Relaxed structures from a DFT study of interstitial F at the C core of the basal 90° Shockley partial in SiC (P63mc)

They can include metastable forms and reference structures, such as a clean host or a free molecule. Learned potentials proposed many of the starting structures, and made any amorphous part.

The defect in the perfect supercell (C448FSi448), relaxed in r2SCAN:
897
Lattice="18.6574 -20.1532 -1.5388 18.6574 20.1532 1.5388 0 0 12.3107" pbc="T T T"
Si 17.769 -17.629 0.001
C 17.769 -15.734 0
Si 15.992 -15.112 0
Si 21.323 -15.113 0
C 15.992 -13.223 0
C 21.323 -13.224 0
Si 14.215 -12.594 0
Si 19.546 -12.594 0
Si 24.876 -12.596 0
C 14.215 -10.699 0
C 19.546 -10.699 0
C 24.875 -10.702 0
Si 10.661 -10.077 0.001
Si 15.992 -10.076 0
Si 21.323 -10.077 0
Si 26.653 -10.079 0
C 10.662 -8.189 0.001
C 15.992 -8.188 0
C 21.322 -8.188 0
C 26.651 -8.191 -0.001
Si 7.108 -7.558 0.001
Si 12.439 -7.558 0.001
Si 17.769 -7.557 0
Si 23.099 -7.558 -0.001
Si 28.429 -7.559 -0.001
C 7.111 -5.664 0.001
C 12.439 -5.663 0
C 17.768 -5.663 0
C 23.098 -5.664 -0.001
C 28.425 -5.665 -0.002
Si 5.332 -5.04 0.001
Si 10.662 -5.04 0
Si 15.992 -5.04 0
Si 21.322 -5.04 -0.001
Si 26.651 -5.04 -0.002
Si 31.965 -5.048 -0.003
C 5.336 -3.151 0.001
C 10.663 -3.151 0.001
C 15.992 -3.152 0
C 21.322 -3.152 -0.001
C 26.65 -3.151 -0.001
C 31.982 -3.148 -0.001
Si 3.556 -2.52 0.001
Si 8.886 -2.52 0.001
Si 14.215 -2.521 0
Si 19.545 -2.521 0
Si 24.874 -2.52 -0.001
Si 30.207 -2.52 -0.002
C 3.554 -0.622 0.001
C 8.885 -0.626 0.001
C 14.215 -0.627 0
C 19.546 -0.627 0
C 24.875 -0.626 -0.001
C 30.202 -0.622 -0.001
C 35.537 -0.602 0
Si 0.001 0.004 0.002
Si 5.33 -0.001 0.001
Si 10.662 -0.002 0.001
Si 15.992 -0.003 0
Si 21.322 -0.003 0
Si 26.653 -0.001 0
Si 31.979 0.011 0
Si 18.661 -20.142 1.544
C 18.659 -18.254 1.541
Si 20.435 -17.629 1.54
C 15.103 -15.734 1.54
C 20.435 -15.735 1.539
Si 18.657 -15.113 1.539
C 13.326 -13.224 1.539
C 18.658 -13.224 1.539
C 23.988 -13.226 1.539
Si 16.88 -12.594 1.539
Si 22.211 -12.595 1.539
C 11.55 -10.7 1.539
C 16.881 -10.699 1.539
C 22.211 -10.7 1.539
Si 13.327 -10.077 1.54
Si 18.657 -10.076 1.539
Si 23.988 -10.077 1.539
C 7.997 -8.19 1.54
C 13.327 -8.188 1.539
C 18.657 -8.188 1.539
C 23.986 -8.189 1.538
C 29.313 -8.193 1.538
Si 9.773 -7.558 1.54
Si 15.104 -7.557 1.539
Si 20.434 -7.558 1.539
Si 25.764 -7.559 1.538
C 9.775 -5.664 1.54
C 15.104 -5.663 1.539
C 20.433 -5.663 1.538
C 25.762 -5.664 1.538
C 31.08 -5.667 1.543
Si 7.997 -5.04 1.54
Si 13.327 -5.04 1.539
Si 18.657 -5.04 1.538
Si 23.986 -5.04 1.537
Si 29.312 -5.04 1.539
C 7.999 -3.151 1.54
C 13.327 -3.152 1.539
C 18.657 -3.152 1.539
C 23.986 -3.152 1.538
C 29.313 -3.15 1.538
Si 6.221 -2.52 1.54
Si 11.551 -2.52 1.539
Si 16.88 -2.521 1.539
Si 22.21 -2.52 1.538
Si 27.539 -2.519 1.537
C 0.894 -0.606 1.549
C 6.221 -0.625 1.54
C 11.55 -0.626 1.54
C 16.88 -0.627 1.539
C 22.21 -0.626 1.538
C 27.539 -0.625 1.538
C 32.861 -0.606 1.538
Si 2.668 0.006 1.542
Si 7.996 -0.002 1.54
Si 13.327 -0.003 1.539
Si 18.657 -0.003 1.539
Si 23.988 -0.002 1.538
Si 29.317 0 1.539
Si 34.65 0.004 1.54
C 2.669 1.895 1.54
C 7.997 1.887 1.54
C 13.327 1.885 1.539
C 18.657 1.884 1.539
C 23.988 1.886 1.538
C 29.317 1.89 1.539
C 34.648 1.897 1.541
Si 4.444 2.522 1.54
Si 9.773 2.517 1.539
Si 15.104 2.516 1.539
Si 20.434 2.516 1.539
Si 25.765 2.518 1.539
Si 31.095 2.524 1.54
C 4.444 4.416 1.539
C 9.773 4.411 1.539
C 15.103 4.409 1.539
C 20.434 4.41 1.539
C 25.765 4.413 1.539
C 31.095 4.418 1.539
Si 7.996 5.036 1.539
Si 13.326 5.034 1.539
Si 18.657 5.033 1.538
Si 23.988 5.036 1.539
Si 29.318 5.039 1.539
C 7.995 6.925 1.539
C 13.325 6.92 1.539
C 18.658 6.919 1.539
C 23.989 6.924 1.539
C 29.318 6.928 1.539
Si 11.547 7.551 1.538
Si 16.88 7.553 1.538
Si 22.211 7.554 1.539
Si 27.542 7.557 1.539
C 11.543 9.441 1.538
C 16.881 9.444 1.539
C 22.212 9.448 1.54
C 27.542 9.452 1.54
Si 13.32 10.063 1.539
Si 18.659 10.07 1.54
Si 23.988 10.074 1.54
C 13.31 11.938 1.538
C 18.661 11.951 1.539
C 23.989 11.962 1.54
Si 15.086 12.576 1.54
Si 20.436 12.595 1.54
C 15.027 14.431 1.539
C 20.452 14.484 1.54
Si 18.661 15.116 1.538
F 16.88 15.775 1.536
C 18.747 17.066 1.54
Si 16.878 17.645 1.536
Si 32.857 -2.501 1.552
Si 17.768 -17.628 3.079
C 17.768 -15.734 3.079
Si 15.991 -15.112 3.078
Si 21.323 -15.114 3.078
C 15.992 -13.223 3.078
C 21.323 -13.225 3.078
Si 14.215 -12.593 3.078
Si 19.546 -12.594 3.078
Si 24.876 -12.596 3.078
C 14.215 -10.699 3.078
C 19.546 -10.699 3.078
C 24.875 -10.702 3.078
Si 10.661 -10.077 3.079
Si 15.992 -10.076 3.078
Si 21.323 -10.077 3.078
Si 26.653 -10.079 3.078
C 10.662 -8.189 3.078
C 15.992 -8.188 3.078
C 21.322 -8.188 3.077
C 26.651 -8.19 3.077
Si 7.109 -7.559 3.079
Si 12.439 -7.558 3.078
Si 17.769 -7.557 3.078
Si 23.099 -7.558 3.077
Si 28.428 -7.559 3.077
C 7.112 -5.664 3.079
C 12.439 -5.663 3.078
C 17.769 -5.663 3.077
C 23.097 -5.664 3.077
C 28.423 -5.665 3.078
Si 5.334 -5.04 3.079
Si 10.662 -5.04 3.078
Si 15.992 -5.04 3.077
Si 21.321 -5.04 3.077
Si 26.649 -5.04 3.077
Si 31.981 -5.04 3.076
C 5.339 -3.151 3.082
C 10.663 -3.151 3.079
C 15.992 -3.152 3.078
C 21.321 -3.152 3.077
C 26.649 -3.151 3.077
C 31.967 -3.149 3.085
Si 3.562 -2.519 3.082
Si 8.886 -2.52 3.078
Si 14.216 -2.521 3.078
Si 19.545 -2.521 3.077
Si 24.874 -2.52 3.076
Si 30.199 -2.52 3.08
C 3.558 -0.623 3.08
C 8.886 -0.626 3.079
C 14.215 -0.627 3.078
C 19.545 -0.627 3.078
C 24.875 -0.626 3.077
C 30.203 -0.623 3.078
C 35.544 -0.605 3.086
Si 5.332 0 3.08
Si 10.662 -0.002 3.079
Si 15.992 -0.003 3.078
Si 21.322 -0.003 3.077
Si 26.652 -0.001 3.078
Si 31.982 0.006 3.078
C 5.332 1.889 3.079
C 10.662 1.886 3.078
C 15.992 1.884 3.078
C 21.323 1.885 3.077
C 26.652 1.888 3.077
C 31.981 1.895 3.079
Si 7.108 2.519 3.079
Si 12.438 2.517 3.078
Si 17.769 2.516 3.078
Si 23.1 2.517 3.077
Si 28.43 2.52 3.078
Si 33.76 2.524 3.079
C 7.108 4.413 3.078
C 12.438 4.41 3.078
C 17.769 4.409 3.078
C 23.1 4.411 3.077
C 28.43 4.414 3.078
Si 5.331 5.038 3.078
Si 10.661 5.035 3.078
Si 15.992 5.033 3.077
Si 21.323 5.034 3.077
Si 26.653 5.037 3.077
Si 31.983 5.041 3.078
C 10.66 6.921 3.079
C 15.992 6.92 3.078
C 21.324 6.921 3.078
C 26.654 6.926 3.078
Si 8.884 7.555 3.078
Si 14.215 7.552 3.078
Si 19.546 7.552 3.078
Si 24.876 7.556 3.078
Si 30.207 7.558 3.078
C 8.882 9.449 3.078
C 14.213 9.443 3.078
C 19.548 9.442 3.079
C 24.877 9.45 3.078
Si 10.66 10.072 3.077
Si 15.992 10.071 3.079
Si 21.323 10.072 3.079
Si 26.653 10.075 3.079
C 15.991 11.952 3.079
C 21.325 11.959 3.08
Si 12.436 12.591 3.076
Si 17.78 12.575 3.095
Si 23.1 12.595 3.08
C 17.808 14.43 3.142
C 23.107 14.489 3.081
Si 15.989 15.116 3.079
Si 21.325 15.113 3.079
C 21.341 17.004 3.088
Si 19.567 17.652 3.082
C 15.947 17.067 3.152
C 18.657 -18.261 4.617
Si 20.434 -17.632 4.617
C 15.102 -15.733 4.617
C 20.434 -15.737 4.617
Si 18.657 -15.112 4.616
C 13.326 -13.224 4.617
C 18.658 -13.223 4.617
C 23.988 -13.227 4.617
Si 16.881 -12.593 4.617
Si 22.211 -12.595 4.616
C 11.55 -10.7 4.617
C 16.881 -10.699 4.617
C 22.211 -10.7 4.616
Si 13.327 -10.076 4.617
Si 18.657 -10.076 4.617
Si 23.988 -10.077 4.617
C 7.998 -8.19 4.617
C 13.327 -8.188 4.617
C 18.657 -8.188 4.616
C 23.986 -8.189 4.616
C 29.317 -8.191 4.616
Si 9.774 -7.558 4.618
Si 15.104 -7.557 4.617
Si 20.433 -7.558 4.616
Si 25.763 -7.558 4.616
C 9.776 -5.664 4.617
C 15.104 -5.663 4.617
C 20.433 -5.663 4.616
C 25.76 -5.664 4.615
C 31.088 -5.665 4.617
Si 7.999 -5.04 4.617
Si 13.327 -5.04 4.617
Si 18.657 -5.04 4.616
Si 23.985 -5.04 4.615
Si 29.314 -5.04 4.615
C 8.001 -3.151 4.618
C 13.328 -3.152 4.617
C 18.657 -3.152 4.616
C 23.985 -3.151 4.615
C 29.31 -3.151 4.618
Si 6.224 -2.519 4.618
Si 11.551 -2.52 4.617
Si 16.88 -2.521 4.616
Si 22.209 -2.52 4.615
Si 27.537 -2.52 4.616
Si 32.871 -2.52 4.615
C 0.892 -0.621 4.619
C 6.222 -0.624 4.618
C 11.551 -0.626 4.617
C 16.88 -0.627 4.617
C 22.21 -0.626 4.616
C 27.539 -0.625 4.616
C 32.872 -0.621 4.615
Si 2.667 0 4.618
Si 7.997 -0.001 4.618
Si 13.327 -0.003 4.617
Si 18.657 -0.003 4.617
Si 23.987 -0.002 4.616
Si 29.317 0 4.617
Si 34.651 0.007 4.619
C 2.666 1.891 4.617
C 7.997 1.887 4.617
C 13.327 1.885 4.617
C 18.657 1.884 4.616
C 23.988 1.886 4.616
C 29.317 1.889 4.617
C 34.647 1.896 4.619
Si 4.443 2.52 4.617
Si 9.773 2.517 4.617
Si 15.104 2.516 4.617
Si 20.434 2.516 4.616
Si 25.764 2.518 4.616
Si 31.094 2.522 4.617
C 4.443 4.415 4.617
C 9.773 4.411 4.617
C 15.103 4.409 4.617
C 20.435 4.409 4.616
C 25.765 4.413 4.616
C 31.094 4.417 4.617
Si 7.996 5.037 4.617
Si 13.326 5.034 4.617
Si 18.657 5.033 4.616
Si 23.988 5.036 4.616
Si 29.318 5.039 4.616
C 7.995 6.925 4.617
C 13.326 6.921 4.617
C 18.658 6.919 4.617
C 23.989 6.923 4.617
C 29.319 6.927 4.617
Si 11.549 7.554 4.616
Si 16.88 7.552 4.617
Si 22.211 7.554 4.617
Si 27.542 7.557 4.617
C 11.548 9.448 4.616
C 16.882 9.442 4.618
C 22.213 9.447 4.618
C 27.542 9.452 4.617
Si 13.327 10.073 4.616
Si 18.662 10.062 4.623
Si 23.988 10.074 4.618
C 18.666 11.936 4.629
C 13.324 11.959 4.616
C 23.991 11.962 4.618
Si 15.104 12.595 4.617
Si 20.436 12.59 4.62
C 15.095 14.484 4.628
C 20.449 14.486 4.626
Si 18.666 15.104 4.629
C 18.659 17.005 4.616
Si 16.873 17.653 4.633
Si 17.768 -17.628 6.155
C 17.768 -15.734 6.155
Si 15.991 -15.112 6.155
Si 21.323 -15.114 6.155
C 15.992 -13.223 6.155
C 21.323 -13.225 6.155
Si 14.215 -12.593 6.155
Si 19.546 -12.594 6.155
Si 24.876 -12.596 6.155
C 14.215 -10.699 6.156
C 19.546 -10.699 6.155
C 24.876 -10.702 6.155
Si 10.662 -10.077 6.156
Si 15.992 -10.076 6.156
Si 21.322 -10.077 6.155
Si 26.653 -10.078 6.155
C 10.662 -8.189 6.156
C 15.992 -8.188 6.156
C 21.322 -8.188 6.155
C 26.651 -8.19 6.154
Si 7.11 -7.559 6.157
Si 12.439 -7.558 6.156
Si 17.769 -7.557 6.155
Si 23.098 -7.558 6.155
Si 28.429 -7.559 6.154
C 7.113 -5.664 6.156
C 12.44 -5.663 6.156
C 17.769 -5.663 6.155
C 23.097 -5.664 6.154
C 28.424 -5.665 6.154
Si 5.336 -5.039 6.156
Si 10.663 -5.04 6.156
Si 15.992 -5.04 6.155
Si 21.321 -5.04 6.154
Si 26.649 -5.04 6.153
Si 31.982 -5.04 6.153
C 5.335 -3.15 6.157
C 10.664 -3.151 6.156
C 15.992 -3.152 6.155
C 21.321 -3.152 6.155
C 26.647 -3.151 6.154
C 31.979 -3.15 6.154
Si 3.556 -2.519 6.156
Si 8.888 -2.52 6.156
Si 14.216 -2.521 6.156
Si 19.545 -2.521 6.155
Si 24.873 -2.52 6.154
Si 30.203 -2.52 6.154
C 3.557 -0.623 6.156
C 8.886 -0.625 6.156
C 14.215 -0.627 6.156
C 19.545 -0.627 6.155
C 24.874 -0.626 6.155
C 30.205 -0.624 6.154
C 35.538 -0.621 6.155
Si 0.001 0.001 6.156
Si 5.332 -0.001 6.157
Si 10.662 -0.002 6.156
Si 15.992 -0.003 6.156
Si 21.322 -0.003 6.155
Si 26.652 -0.001 6.155
Si 31.985 0.001 6.155
C 5.332 1.889 6.156
C 10.662 1.886 6.156
C 15.992 1.884 6.155
C 21.323 1.885 6.155
C 26.652 1.888 6.155
C 31.982 1.891 6.155
Si 7.108 2.519 6.156
Si 12.439 2.517 6.156
Si 17.769 2.515 6.155
Si 23.1 2.517 6.155
Si 28.429 2.52 6.155
Si 33.759 2.525 6.156
C 7.108 4.413 6.156
C 12.438 4.411 6.156
C 17.768 4.408 6.155
C 23.1 4.41 6.155
C 28.43 4.414 6.155
Si 5.331 5.038 6.155
Si 10.661 5.036 6.155
Si 15.992 5.034 6.155
Si 21.323 5.033 6.155
Si 26.653 5.037 6.155
Si 31.983 5.041 6.155
C 10.661 6.924 6.155
C 15.992 6.92 6.156
C 21.325 6.92 6.156
C 26.654 6.925 6.156
Si 19.547 7.549 6.157
Si 8.884 7.556 6.155
Si 14.215 7.554 6.155
Si 24.877 7.556 6.155
Si 30.207 7.559 6.155
C 14.215 9.448 6.155
C 19.551 9.438 6.16
C 24.878 9.45 6.156
C 8.883 9.45 6.155
Si 10.662 10.074 6.155
Si 15.994 10.072 6.155
Si 21.324 10.071 6.158
Si 26.654 10.075 6.156
C 15.993 11.959 6.156
C 21.328 11.959 6.158
Si 12.438 12.595 6.154
Si 17.773 12.59 6.157
Si 23.102 12.594 6.158
C 17.771 14.486 6.165
C 23.108 14.488 6.159
Si 15.991 15.113 6.154
Si 21.329 15.113 6.157
C 15.992 17.004 6.167
C 21.328 17.003 6.158
Si 19.546 17.634 6.152
Si 18.66 -20.142 7.691
C 18.659 -18.254 7.692
Si 20.435 -17.629 7.695
C 15.102 -15.734 7.694
C 20.435 -15.735 7.694
Si 18.657 -15.113 7.694
C 13.326 -13.224 7.694
C 18.658 -13.224 7.694
C 23.988 -13.226 7.694
Si 16.88 -12.594 7.694
Si 22.211 -12.595 7.694
C 11.55 -10.7 7.695
C 16.88 -10.699 7.694
C 22.211 -10.7 7.694
Si 13.327 -10.077 7.695
Si 18.657 -10.076 7.694
Si 23.988 -10.077 7.694
C 7.998 -8.19 7.695
C 13.327 -8.188 7.695
C 18.657 -8.188 7.694
C 23.986 -8.189 7.693
C 29.316 -8.191 7.693
Si 9.774 -7.558 7.695
Si 15.104 -7.557 7.695
Si 20.433 -7.558 7.694
Si 25.763 -7.558 7.693
C 9.776 -5.664 7.695
C 15.104 -5.663 7.694
C 20.433 -5.663 7.694
C 25.76 -5.664 7.692
C 31.088 -5.665 7.69
Si 7.999 -5.04 7.695
Si 13.327 -5.04 7.695
Si 18.657 -5.04 7.694
Si 23.985 -5.04 7.693
Si 29.314 -5.04 7.691
C 8 -3.151 7.695
C 13.328 -3.152 7.695
C 18.657 -3.152 7.694
C 23.985 -3.151 7.693
C 29.309 -3.151 7.69
Si 6.223 -2.519 7.694
Si 11.551 -2.52 7.695
Si 16.88 -2.521 7.694
Si 22.209 -2.52 7.693
Si 27.537 -2.52 7.691
Si 32.87 -2.52 7.692
C 0.892 -0.621 7.693
C 6.222 -0.624 7.695
C 11.551 -0.626 7.695
C 16.88 -0.627 7.694
C 22.21 -0.626 7.694
C 27.539 -0.625 7.693
C 32.872 -0.621 7.694
Si 2.667 0 7.695
Si 7.997 -0.001 7.695
Si 13.327 -0.003 7.695
Si 18.657 -0.003 7.694
Si 23.987 -0.002 7.694
Si 29.317 0 7.693
Si 34.651 0.007 7.693
C 2.666 1.891 7.695
C 7.997 1.887 7.695
C 13.327 1.885 7.694
C 18.657 1.884 7.694
C 23.988 1.886 7.694
C 29.317 1.89 7.693
C 34.647 1.896 7.692
Si 4.443 2.52 7.695
Si 9.774 2.518 7.695
Si 15.104 2.516 7.694
Si 20.434 2.516 7.694
Si 25.765 2.518 7.694
Si 31.094 2.523 7.693
C 4.443 4.415 7.694
C 9.773 4.412 7.694
C 15.103 4.409 7.694
C 20.434 4.409 7.694
C 25.765 4.412 7.694
C 31.094 4.417 7.693
Si 7.996 5.037 7.694
Si 13.326 5.035 7.694
Si 18.657 5.032 7.694
Si 23.988 5.035 7.694
Si 29.318 5.039 7.694
C 7.996 6.925 7.694
C 13.326 6.922 7.694
C 18.657 6.917 7.694
C 23.989 6.923 7.694
C 29.319 6.927 7.694
Si 11.55 7.556 7.694
Si 16.881 7.552 7.694
Si 22.212 7.553 7.694
Si 27.542 7.557 7.694
C 11.549 9.449 7.694
C 16.882 9.445 7.694
C 22.215 9.447 7.695
C 27.543 9.452 7.695
Si 13.328 10.074 7.694
Si 18.66 10.069 7.695
Si 23.99 10.074 7.695
C 13.326 11.962 7.693
C 18.661 11.956 7.695
C 23.992 11.962 7.695
Si 15.106 12.595 7.694
Si 20.437 12.593 7.696
C 15.102 14.488 7.693
C 20.439 14.488 7.695
Si 18.657 15.113 7.693
C 18.66 17.004 7.695
Si 16.879 17.634 7.693
Si 17.769 -17.629 9.234
C 17.769 -15.734 9.233
Si 15.992 -15.112 9.233
Si 21.323 -15.113 9.233
C 15.992 -13.223 9.233
C 21.323 -13.224 9.233
Si 14.215 -12.594 9.233
Si 19.546 -12.594 9.233
Si 24.876 -12.596 9.232
C 14.215 -10.699 9.233
C 19.546 -10.699 9.233
C 24.875 -10.702 9.232
Si 10.661 -10.077 9.234
Si 15.992 -10.076 9.233
Si 21.323 -10.077 9.233
Si 26.653 -10.079 9.232
C 10.662 -8.189 9.234
C 15.992 -8.188 9.233
C 21.322 -8.188 9.233
C 26.65 -8.19 9.232
Si 7.109 -7.559 9.234
Si 12.439 -7.558 9.234
Si 17.769 -7.557 9.233
Si 23.099 -7.558 9.232
Si 28.428 -7.559 9.232
C 7.112 -5.664 9.233
C 12.439 -5.663 9.234
C 17.768 -5.663 9.233
C 23.097 -5.664 9.232
C 28.422 -5.665 9.229
Si 5.334 -5.04 9.233
Si 10.662 -5.04 9.234
Si 15.992 -5.04 9.233
Si 21.321 -5.04 9.232
Si 26.649 -5.04 9.23
Si 31.98 -5.04 9.229
C 5.339 -3.151 9.231
C 10.663 -3.151 9.234
C 15.992 -3.152 9.233
C 21.321 -3.152 9.233
C 26.649 -3.151 9.232
C 31.965 -3.149 9.223
Si 3.562 -2.519 9.23
Si 8.886 -2.52 9.234
Si 14.216 -2.521 9.233
Si 19.545 -2.521 9.233
Si 24.874 -2.52 9.232
Si 30.198 -2.52 9.227
C 3.558 -0.623 9.232
C 8.886 -0.626 9.234
C 14.215 -0.627 9.233
C 19.545 -0.627 9.233
C 24.875 -0.626 9.232
C 30.203 -0.623 9.231
C 35.543 -0.605 9.225
Si 5.332 0 9.234
Si 10.662 -0.002 9.234
Si 15.992 -0.003 9.233
Si 21.322 -0.003 9.233
Si 26.652 -0.001 9.232
Si 31.981 0.006 9.232
C 5.332 1.889 9.233
C 10.662 1.886 9.233
C 15.992 1.884 9.233
C 21.323 1.885 9.233
C 26.652 1.888 9.232
C 31.981 1.895 9.23
Si 7.108 2.519 9.233
Si 12.438 2.517 9.233
Si 17.769 2.515 9.233
Si 23.1 2.517 9.233
Si 28.43 2.52 9.233
Si 33.76 2.524 9.233
C 7.108 4.413 9.233
C 12.438 4.41 9.233
C 17.768 4.408 9.233
C 23.1 4.41 9.233
C 28.43 4.414 9.233
Si 5.331 5.038 9.233
Si 10.661 5.036 9.233
Si 15.992 5.033 9.232
Si 21.323 5.033 9.233
Si 26.653 5.037 9.233
Si 31.983 5.041 9.232
C 10.661 6.924 9.232
C 15.992 6.92 9.232
C 21.325 6.92 9.233
C 26.654 6.925 9.233
Si 19.547 7.549 9.231
Si 8.884 7.556 9.232
Si 14.215 7.554 9.232
Si 24.877 7.556 9.233
Si 30.207 7.558 9.233
C 14.215 9.448 9.232
C 19.551 9.438 9.23
C 24.878 9.45 9.234
C 8.883 9.45 9.232
Si 10.662 10.074 9.233
Si 15.994 10.072 9.233
Si 21.324 10.071 9.233
Si 26.654 10.075 9.234
C 15.993 11.959 9.232
C 21.327 11.959 9.232
Si 12.438 12.595 9.233
Si 17.773 12.59 9.233
Si 23.102 12.594 9.234
C 17.771 14.486 9.223
C 23.107 14.488 9.232
Si 15.991 15.114 9.231
Si 21.329 15.114 9.231
C 15.992 17.004 9.221
C 21.328 17.003 9.233
Si 19.545 17.634 9.235
C 18.66 -18.257 10.772
Si 20.436 -17.63 10.773
C 15.103 -15.734 10.772
C 20.436 -15.735 10.772
Si 18.657 -15.113 10.772
C 13.326 -13.224 10.772
C 18.658 -13.224 10.772
C 23.988 -13.226 10.772
Si 16.88 -12.594 10.772
Si 22.211 -12.595 10.772
C 11.55 -10.7 10.773
C 16.88 -10.699 10.772
C 22.211 -10.7 10.772
Si 13.327 -10.077 10.773
Si 18.657 -10.076 10.772
Si 23.988 -10.078 10.772
C 7.997 -8.19 10.773
C 13.327 -8.188 10.772
C 18.657 -8.188 10.772
C 23.986 -8.189 10.771
C 29.313 -8.193 10.77
Si 9.773 -7.558 10.773
Si 15.104 -7.557 10.772
Si 20.434 -7.558 10.772
Si 25.764 -7.559 10.771
C 9.775 -5.664 10.773
C 15.104 -5.663 10.772
C 20.433 -5.663 10.771
C 25.762 -5.664 10.77
C 31.079 -5.667 10.764
Si 7.997 -5.04 10.772
Si 13.327 -5.04 10.772
Si 18.657 -5.04 10.771
Si 23.986 -5.04 10.771
Si 29.312 -5.04 10.766
C 7.999 -3.151 10.773
C 13.327 -3.152 10.773
C 18.657 -3.152 10.772
C 23.986 -3.152 10.771
C 29.313 -3.15 10.77
Si 6.221 -2.52 10.772
Si 11.551 -2.52 10.773
Si 16.88 -2.521 10.772
Si 22.21 -2.52 10.771
Si 27.539 -2.519 10.77
Si 32.856 -2.5 10.753
C 0.894 -0.606 10.763
C 6.221 -0.625 10.773
C 11.55 -0.626 10.773
C 16.88 -0.627 10.772
C 22.21 -0.626 10.771
C 27.539 -0.625 10.771
C 32.86 -0.606 10.771
Si 2.668 0.006 10.771
Si 7.996 -0.002 10.773
Si 13.327 -0.003 10.773
Si 18.657 -0.003 10.772
Si 23.988 -0.002 10.771
Si 29.317 0 10.771
Si 34.649 0.005 10.772
C 2.669 1.894 10.772
C 7.997 1.887 10.772
C 13.327 1.885 10.772
C 18.657 1.884 10.772
C 23.988 1.886 10.771
C 29.317 1.89 10.771
C 34.647 1.897 10.77
Si 4.444 2.522 10.773
Si 9.773 2.517 10.772
Si 15.104 2.516 10.772
Si 20.434 2.516 10.772
Si 25.765 2.518 10.772
Si 31.095 2.524 10.771
C 4.444 4.416 10.772
C 9.773 4.411 10.771
C 15.103 4.409 10.772
C 20.435 4.409 10.772
C 25.765 4.413 10.772
C 31.095 4.418 10.771
Si 7.996 5.037 10.771
Si 13.326 5.034 10.771
Si 18.657 5.033 10.771
Si 23.988 5.036 10.771
Si 29.318 5.039 10.771
C 7.995 6.925 10.771
C 13.326 6.921 10.771
C 18.658 6.919 10.771
C 23.989 6.924 10.772
C 29.318 6.928 10.772
Si 11.549 7.554 10.771
Si 16.88 7.551 10.771
Si 22.211 7.554 10.772
Si 27.542 7.557 10.772
C 11.548 9.448 10.771
C 16.882 9.442 10.77
C 22.213 9.447 10.772
C 27.542 9.452 10.773
Si 13.327 10.073 10.772
Si 18.662 10.062 10.767
Si 23.988 10.074 10.773
C 18.666 11.936 10.76
C 13.324 11.959 10.771
C 23.991 11.962 10.772
Si 15.104 12.596 10.772
Si 20.436 12.59 10.771
C 15.094 14.485 10.759
C 20.448 14.486 10.765
Si 18.665 15.105 10.758
C 18.658 17.005 10.773
Si 16.872 17.653 10.752
C 17.809 14.43 12.247
C 15.946 17.069 12.235
C 5.332 1.889 12.311
C 10.662 1.886 12.311
C 15.992 1.884 12.311
C 21.323 1.885 12.31
C 26.653 1.888 12.31
C 31.98 1.898 12.31
Si 7.108 2.518 12.311
Si 12.438 2.517 12.311
Si 17.769 2.516 12.311
Si 23.1 2.517 12.311
Si 28.43 2.52 12.31
Si 33.761 2.524 12.311
C 7.108 4.413 12.311
C 12.438 4.41 12.31
C 17.769 4.409 12.311
C 23.1 4.411 12.31
C 28.43 4.415 12.311
Si 5.331 5.039 12.311
Si 10.661 5.034 12.31
Si 15.992 5.033 12.31
Si 21.323 5.034 12.31
Si 26.653 5.037 12.31
Si 31.983 5.04 12.31
C 10.66 6.921 12.31
C 15.992 6.919 12.311
C 21.324 6.921 12.311
C 26.654 6.926 12.311
Si 8.884 7.555 12.31
Si 14.214 7.552 12.31
Si 19.546 7.551 12.31
Si 24.876 7.556 12.311
Si 30.207 7.558 12.311
C 8.882 9.449 12.31
C 14.213 9.443 12.31
C 19.548 9.442 12.31
C 24.877 9.45 12.312
Si 10.66 10.072 12.31
Si 15.992 10.07 12.31
Si 21.323 10.072 12.311
Si 26.653 10.075 12.312
C 15.991 11.952 12.308
C 21.325 11.959 12.31
Si 12.435 12.591 12.311
Si 17.78 12.575 12.296
Si 23.1 12.595 12.312
C 23.107 14.489 12.309
Si 15.989 15.118 12.305
Si 21.325 15.113 12.31
C 21.34 17.004 12.303
Si 19.567 17.652 12.306
